Relaxed surfaces of LaY3SbTe3PtRh3 (Amm2)

Miller indices refer to the conventional cell with roughly a = 4.7 Å, b = 9.4 Å, c = 13.2 Å. A slab's termination, or an adsorbate's site, needn't be the most stable one. Unless it was free, the lattice is the bulk crystal's, which may come from another functional.

A (001) slab (4 La, 4 Pt, 12 Rh, 4 Sb, 12 Te and 12 Y atoms), relaxed in r2SCAN with the first 20 atoms held:
48
Lattice="9.2912 0 0 0 9.3598 0 0 0 28.8405" pbc="T T F"
Sb 0 0 12.679
Sb 4.646 0 12.679
Y 2.323 2.357 12.751
Y 6.968 2.357 12.751
Te 0 4.68 12.809
Te 4.646 4.68 12.809
Y 2.323 7.003 12.751
Y 6.968 7.003 12.751
Pt 2.323 0 14.229
Pt 6.968 0 14.229
Rh 2.323 4.68 14.42
Rh 6.968 4.68 14.42
La 0 0 16.07
La 4.646 0 16.07
Te 2.323 2.437 16.091
Te 6.968 2.437 16.091
Y 0 4.68 16.073
Y 4.646 4.68 16.073
Te 2.323 6.923 16.091
Te 6.968 6.923 16.091
Rh 6.968 0 8.404
Te 2.323 2.26 9.483
Te 6.968 2.366 9.482
La 0.011 4.68 9.456
La 4.635 4.68 9.456
Te 6.968 6.994 9.482
Te 2.323 7.099 9.483
Y 0.004 0 9.568
Y 4.642 0 9.568
Rh 4.659 2.39 11.162
Rh 9.278 2.39 11.162
Rh 4.659 6.97 11.162
Rh 9.278 6.97 11.162
Rh 4.696 2.413 17.674
Rh 9.241 2.413 17.674
Rh 4.696 6.947 17.674
Rh 9.241 6.947 17.674
Y 2.323 2.281 19.282
Y 6.968 2.275 19.325
Y 2.323 7.079 19.282
Y 6.968 7.085 19.325
Te 4.731 0 19.424
Te 9.206 0 19.424
Sb 0.002 4.68 19.376
Sb 4.643 4.68 19.376
Rh 2.323 0 20.485
Pt 2.323 4.68 20.576
Pt 6.968 4.68 20.571

A (010) slab (3 La, 3 Pt, 9 Rh, 3 Sb, 9 Te and 9 Y atoms), relaxed in r2SCAN:
36
Lattice="4.6456 0 0 0 13.2005 0 0 0 29.714" pbc="T T F"
Te 2.323 6.645 7.928
Y 2.323 9.753 8.02
Rh 0 8.269 8.191
La 0 0.129 10.047
Te 0 3.367 10.235
Y 0 6.557 10.195
Sb 0 9.888 10.247
Pt 2.323 11.482 10.217
Rh 2.323 4.973 10.323
Te 2.323 6.625 12.43
Rh 0 1.523 12.505
Y 2.323 3.249 12.475
Rh 0 8.267 12.544
Te 2.323 0 12.578
Y 2.323 9.891 12.555
Sb 0 3.15 14.857
Pt 2.323 4.718 14.857
La 0 6.558 14.857
Te 0 9.923 14.857
Rh 2.323 11.517 14.857
Y 0 13.156 14.857
Te 2.323 0 17.136
Rh 0 1.523 17.209
Y 2.323 3.249 17.239
Rh 0 8.267 17.17
Y 2.323 9.891 17.159
Te 2.323 6.625 17.284
Rh 2.323 4.973 19.391
Te 0 3.367 19.479
Y 0 6.557 19.519
Sb 0 9.888 19.467
Pt 2.323 11.482 19.497
La 0 0.129 19.667
Rh 0 8.269 21.523
Y 2.323 9.753 21.694
Te 2.323 6.645 21.786

A (001) slab (2 La, 2 Pt, 6 Rh, 2 Sb, 6 Te and 6 Y atoms), relaxed in r2SCAN with the first 10 atoms held:
24
Lattice="4.6456 0 0 0 9.3598 0 0 0 28.6492" pbc="T T F"
Sb 0 0 12.679
Y 2.323 2.357 12.751
Te 0 4.68 12.809
Y 2.323 7.003 12.751
Pt 2.323 0 14.229
Rh 2.323 4.68 14.42
La 0 0 16.07
Te 2.323 2.437 16.091
Y 0 4.68 16.073
Te 2.323 6.923 16.091
Rh 2.323 0 8.36
La 0 4.68 9.423
Te 2.323 2.354 9.498
Te 2.323 7.006 9.498
Y 0 0 9.557
Rh 0 2.414 11.179
Rh 0 6.945 11.179
Rh 0 2.422 17.697
Rh 0 6.938 17.697
Y 2.323 2.29 19.299
Y 2.323 7.07 19.299
Te 0 0 19.422
Sb 0 4.68 19.392
Pt 2.323 4.68 20.565

A (100) slab (3 La, 3 Pt, 9 Rh, 3 Sb, 9 Te and 9 Y atoms), relaxed in r2SCAN with the first 12 atoms held:
36
Lattice="8.0911 0 0 -2.6773 7.6353 0 0 0 27.254" pbc="T T F"
Pt 6.588 1.066 12.466
Te 1.425 1.977 12.466
Y -1.345 3.843 12.466
Rh 1.36 4.773 12.466
Te 4.02 5.636 12.466
Y 1.342 7.633 12.466
La 8.089 0.001 14.788
Rh 2.724 0.985 14.788
Sb 5.323 1.962 14.788
Y 2.708 3.817 14.788
Rh 5.386 4.739 14.788
Te 0.046 5.705 14.788
Te 1.38 1.984 7.693
Te 3.998 5.677 7.693
Y 3.969 0.002 7.914
Y 6.725 3.889 7.914
Pt 6.583 1.069 7.964
Rh 1.26 4.843 8.093
La 8.063 0.02 10.078
Sb 5.27 2 10.143
Y 2.673 3.841 10.107
Rh 2.776 0.933 10.167
Rh 5.452 4.706 10.167
Te -0.01 5.744 10.189
Y 4.019 0.017 17.14
Te 1.349 1.969 17.099
Y 6.728 3.837 17.14
Rh 1.432 4.722 17.055
Te 4.002 5.711 17.099
Pt 6.677 1.003 17.157
Rh 2.643 1.007 19.156
Rh 5.338 4.808 19.156
Y 2.739 3.795 19.328
Te 0.1 5.666 19.432
Sb 5.349 1.945 19.584
La -2.642 7.61 19.562

A (124) slab (5 La, 5 Pt, 15 Rh, 5 Sb, 15 Te and 15 Y atoms), relaxed in r2SCAN with the first 12 atoms held:
60
Lattice="9.3299 0 0 -0.0686 13.1882 0 0 0 25.1681" pbc="T T F"
Pt 4.773 4.934 12.485
La 2.315 3.285 12.62
Y 7.001 3.273 12.615
Rh 9.281 4.961 12.603
Sb 7.026 6.582 12.556
Te 2.234 6.65 12.587
Y 2.278 9.879 12.622
Y 6.95 9.891 12.598
Rh -0.044 11.5 12.642
Rh 4.604 11.528 12.62
Te 6.9 13.176 12.648
Te 2.297 13.107 12.683
Sb 2.401 13.159 7.699
Te 6.918 0.125 7.903
Te 2.307 6.619 7.9
Te 6.981 6.57 7.88
La 6.896 9.93 7.878
Y 2.344 3.331 7.989
Y 6.967 3.336 8.047
Y 2.415 9.827 8.061
Pt 0.235 11.459 8.109
Rh -0.009 4.891 8.231
Rh 4.653 4.88 8.201
Rh 4.668 11.434 8.232
Pt 2.427 1.668 10.134
Sb 4.709 3.247 10.241
Y 4.651 6.587 10.216
Y 9.289 6.57 10.249
La 9.25 13.143 10.243
Rh 6.971 1.75 10.305
Te 9.263 3.295 10.271
Rh 2.302 8.309 10.327
Rh 6.976 8.32 10.277
Te -0.049 9.766 10.311
Y 4.616 13.156 10.276
Te 4.641 9.832 10.357
Rh 6.995 1.676 14.92
Te 9.293 3.209 14.938
Rh 2.259 8.333 14.888
Pt 7.042 8.295 14.869
Sb -0.018 9.827 14.912
Te 4.6 9.845 14.88
Rh 2.315 1.659 14.965
Te 4.67 3.105 14.998
Y -0.034 6.546 14.975
La 4.624 6.493 15.029
Y 4.584 13.116 14.991
Y -0.068 13.157 14.965
Rh 4.657 4.797 16.994
Rh 9.297 4.804 16.998
Rh 4.686 11.401 17.002
Pt 0.126 11.457 17.055
Y 2.287 3.203 17.189
Y 7.007 3.265 17.172
Y 2.345 9.828 17.17
Te 7 0.081 17.287
Te 2.237 6.538 17.395
La 6.908 9.918 17.385
Sb 2.332 13.141 17.422
Te 7.019 6.478 17.462

A (120) slab (4 La, 4 Pt, 12 Rh, 4 Sb, 12 Te and 12 Y atoms), relaxed in r2SCAN with the first 20 atoms held:
48
Lattice="9.3299 0 0 -0.0086 9.3299 0 0 0 28.828" pbc="T T F"
Te 4.643 4.62 12.697
Te 0.08 0.052 12.834
Sb 4.617 0.083 12.765
Y 2.348 2.349 12.765
Y 7.007 2.373 12.778
Te 0.04 4.655 12.765
Y 2.32 7.02 12.753
La 7.007 7.016 12.765
Rh 4.671 2.337 14.387
Rh 0.023 2.359 14.414
Rh 0.04 7.041 14.441
Pt 4.548 7.159 14.414
Te 2.33 2.304 15.994
Y 0.035 0.034 16.062
Y 4.694 0.057 16.075
Te 7.056 2.34 16.062
Y 0.007 4.705 16.05
La 4.694 4.701 16.062
Sb 2.295 7.097 16.062
Te 7.088 7.067 16.131
Rh 4.669 2.342 8.322
Rh 4.675 6.994 8.423
La 0.039 0.052 9.347
Sb 7.058 2.394 9.417
Te 7.109 6.92 9.367
Te 2.321 2.376 9.506
Y 0.012 4.604 9.539
Y 4.701 4.648 9.544
Te 2.29 6.963 9.504
Y 4.674 0.023 9.552
Rh 7.128 4.636 11.143
Rh 2.264 0.039 11.184
Pt 7.024 0.153 11.16
Rh 2.264 4.659 11.176
Rh 2.331 0.055 17.66
Rh 7.072 0.058 17.665
Rh 7.105 4.695 17.688
Pt 2.195 4.778 17.692
Y 6.937 2.388 19.246
Te 0.016 0.018 19.341
Y 7.055 7.036 19.315
Y 2.363 7.054 19.304
Te 4.756 9.314 19.322
La 2.473 2.364 19.412
Te 4.806 4.766 19.492
Sb 9.297 4.764 19.45
Pt 9.302 2.392 20.529
Rh 0.044 7.086 20.533

A (120) slab (8 La, 8 Pt, 24 Rh, 8 Sb, 24 Te and 24 Y atoms), relaxed in r2SCAN:
96
Lattice="13.1884 0 0 0 13.2005 0 0 0 28.8826" pbc="T T F"
Pt 4.968 1.644 8.336
Rh 1.529 5.006 8.334
Rh 8.39 4.97 8.432
Rh 4.865 8.368 8.381
Sb 3.289 3.406 9.341
Te 6.503 6.596 9.317
La 9.916 6.643 9.326
Te 12.998 13.09 9.328
La 3.176 13.144 9.419
Te 9.974 3.139 9.533
Y -0.001 3.353 9.548
Y 6.555 9.946 9.534
Sb 9.898 9.991 9.466
Te 6.696 13.131 9.524
Y 3.236 6.634 9.584
Te 13.153 6.709 9.553
Te 3.143 9.929 9.554
Y 13.058 9.876 9.63
Y 9.852 13.105 9.592
Y 6.654 3.318 9.662
Rh 4.919 4.926 11.116
Pt 8.208 8.41 11.137
Rh 8.295 1.568 11.22
Pt 1.754 1.885 11.159
Rh 11.594 4.959 11.237
Rh 1.547 8.334 11.226
Rh 11.489 11.525 11.24
Rh 4.927 11.587 11.207
La 0.028 0.032 12.743
La 6.586 6.592 12.717
Te 3.376 0.001 12.825
Te 6.63 3.247 12.829
Y 3.346 3.344 12.787
Y 9.913 3.322 12.783
Sb 0.02 3.408 12.809
Te 3.216 6.609 12.761
Te 9.951 6.583 12.793
Y 13.173 6.612 12.805
Y 3.273 9.945 12.79
Y 9.872 9.9 12.802
Sb 6.581 9.993 12.79
Y 6.599 13.188 12.807
Te 9.842 13.167 12.801
Te 13.165 9.89 12.852
Rh 4.975 1.653 14.439
Pt 11.564 1.821 14.448
Rh 1.653 4.967 14.437
Rh 11.534 8.254 14.443
Pt 4.946 8.421 14.435
Rh 8.213 11.54 14.426
Rh 1.669 11.568 14.446
Rh 8.297 4.94 14.457
Te 3.345 3.289 16.031
Te 0.105 0.008 16.122
Y 3.337 0.011 16.078
Y 0.049 3.345 16.093
Y 6.638 3.299 16.081
Sb 9.928 3.393 16.092
La 3.294 6.632 16.14
Te 6.668 6.567 16.082
Y 9.911 6.587 16.076
Te 13.133 6.601 16.057
Te 9.88 9.847 16.053
Y 6.596 9.922 16.1
Y 13.164 9.945 16.096
Sb 3.302 10.008 16.074
Te 6.559 13.183 16.09
La 9.924 13.193 16.165
Rh 5.02 4.924 17.642
Rh 4.916 11.559 17.645
Rh 1.774 1.734 17.657
Pt 8.302 1.809 17.746
Rh 11.583 4.987 17.675
Rh 8.215 8.169 17.662
Pt 1.568 8.486 17.723
Rh 11.591 11.526 17.767
Y 9.856 9.918 19.221
Y 0.085 0.034 19.298
Te 3.356 0.108 19.329
Te 0.179 3.329 19.328
Y 3.451 3.276 19.253
Y 9.955 3.346 19.348
Y 6.658 6.504 19.291
Y 3.322 9.953 19.334
Sb 6.612 3.391 19.417
Te 9.813 6.531 19.358
Te 6.536 9.739 19.35
La 0.145 6.543 19.463
Sb 0.032 10.006 19.542
La 6.594 0.042 19.557
Te 3.512 6.49 19.555
Te 10.007 13.196 19.565
Rh 11.645 1.767 20.502
Pt 11.541 8.244 20.547
Rh 1.792 11.606 20.549
Rh 8.119 11.57 20.45

A (100) slab (12 La, 12 Pt, 36 Rh, 12 Sb, 36 Te and 36 Y atoms), relaxed in r2SCAN:
144
Lattice="13.2005 0 0 0 18.7196 0 0 0 29.5768" pbc="T T F"
Sb 9.862 14.215 7.62
Sb 3.262 18.545 7.62
La 6.569 14.16 7.762
La 13.169 18.599 7.762
Te 9.753 0.039 7.878
Te 3.153 14.001 7.878
Y 13.144 14.163 7.971
Y 6.544 18.596 7.971
Rh 4.975 1.788 8.099
Rh 11.575 12.251 8.099
Rh 5.078 16.141 8.126
Rh 11.679 16.618 8.126
Te -0.001 6.956 9.981
Te 6.599 7.084 9.981
Y 3.334 2.25 10.129
Te 6.658 2.334 10.062
Y 9.956 2.268 10.135
Te 0.003 2.412 10.055
Te 6.603 11.628 10.055
Te 0.058 11.705 10.062
Y 3.356 11.772 10.135
Y 9.934 11.79 10.129
Pt 8.383 14.134 10.131
Pt 1.783 18.626 10.131
Y 3.338 6.948 10.225
Y 9.939 7.091 10.225
Y 3.341 16.324 10.182
Y 9.941 16.435 10.182
Rh 8.217 0.013 10.293
Pt 8.431 4.683 10.285
Pt 1.831 9.357 10.285
Rh 1.617 14.027 10.293
Te 0.042 16.317 10.285
Te 6.643 16.442 10.285
Rh 1.711 4.726 10.393
Rh 8.312 9.314 10.393
Y 0.031 4.701 12.41
La 6.611 4.7 12.39
Sb 10.058 4.678 12.428
La 0.011 9.34 12.39
Y 6.631 9.339 12.41
Sb 3.458 9.361 12.428
La 0.015 0.038 12.496
Y 6.582 0.04 12.499
Te 9.874 0.011 12.509
Rh 4.907 2.322 12.493
Rh 11.479 2.382 12.457
Te 3.311 4.632 12.463
Rh 4.855 7.035 12.477
Rh 11.455 7.005 12.477
Te 9.911 9.408 12.463
Rh 4.879 11.658 12.457
Rh 11.507 11.717 12.493
Te 3.274 14.028 12.509
La 6.615 14.001 12.496
Y 13.183 14 12.499
Sb 9.996 14.06 12.48
Rh 4.96 16.404 12.518
Rh 11.561 16.355 12.518
Sb 3.395 18.7 12.48
Pt 8.442 4.691 14.744
Pt 1.842 9.349 14.744
Rh 8.254 0.014 14.819
Te 6.582 2.247 14.788
Y 3.311 2.346 14.794
Y 9.911 2.334 14.783
Te 13.182 2.433 14.788
Rh 1.654 4.666 14.758
Te 13.189 6.923 14.766
Y 3.302 6.988 14.762
Te 6.588 7.117 14.766
Y 9.902 7.051 14.762
Rh 8.254 9.374 14.758
Te 6.582 11.606 14.788
Y 3.311 11.706 14.783
Y 9.911 11.694 14.794
Te 13.182 11.793 14.788
Rh 1.654 14.026 14.819
Pt 8.442 14.051 14.833
Y 3.302 16.348 14.814
Te 13.189 16.283 14.811
Y 9.902 16.411 14.814
Te 6.588 16.477 14.811
Pt 1.842 18.709 14.833
Sb 3.458 0.001 17.148
Te 9.911 0.048 17.114
Rh 4.879 2.298 17.12
Rh 11.507 2.358 17.084
La 6.615 4.642 17.081
Y 13.183 4.64 17.077
Te 3.274 4.669 17.068
Sb 9.996 4.7 17.097
Rh 4.96 7.044 17.059
Rh 11.561 6.996 17.059
Sb 3.395 9.34 17.097
La 0.015 9.398 17.081
Y 6.582 9.4 17.077
Te 9.874 9.371 17.068
Rh 4.907 11.682 17.084
Rh 11.479 11.742 17.12
Te 3.311 13.992 17.114
Sb 10.058 14.038 17.148
Rh 4.855 16.395 17.1
Rh 11.455 16.365 17.1
Y 0.031 14.061 17.167
La 6.611 14.06 17.187
La 0.011 18.7 17.187
Y 6.631 18.698 17.167
Rh 1.711 14.086 19.184
Rh 8.312 18.674 19.184
Rh 1.617 4.667 19.284
Te 0.042 6.958 19.292
Te 6.643 7.082 19.292
Rh 8.217 9.373 19.284
Pt 8.431 14.043 19.292
Pt 1.831 18.716 19.292
Y 3.356 2.412 19.442
Y 9.934 2.43 19.448
Pt 8.383 4.774 19.446
Y 3.341 6.965 19.395
Y 9.941 7.075 19.395
Pt 1.783 9.266 19.446
Y 3.334 11.61 19.448
Y 9.956 11.628 19.442
Y 3.338 16.308 19.352
Y 9.939 16.451 19.352
Te 0.058 2.345 19.515
Te 6.603 2.268 19.522
Te 6.658 11.694 19.515
Te 0.003 11.772 19.522
Te -0.001 16.316 19.595
Te 6.599 16.444 19.595
Rh 11.575 2.892 21.478
Rh 5.078 6.781 21.451
Rh 11.679 7.258 21.451
Rh 4.975 11.148 21.478
Y 13.144 4.803 21.606
Y 6.544 9.236 21.606
Te 3.153 4.641 21.699
Te 9.753 9.399 21.699
La 6.569 4.801 21.815
La 13.169 9.239 21.815
Sb 9.862 4.855 21.957
Sb 3.262 9.185 21.957
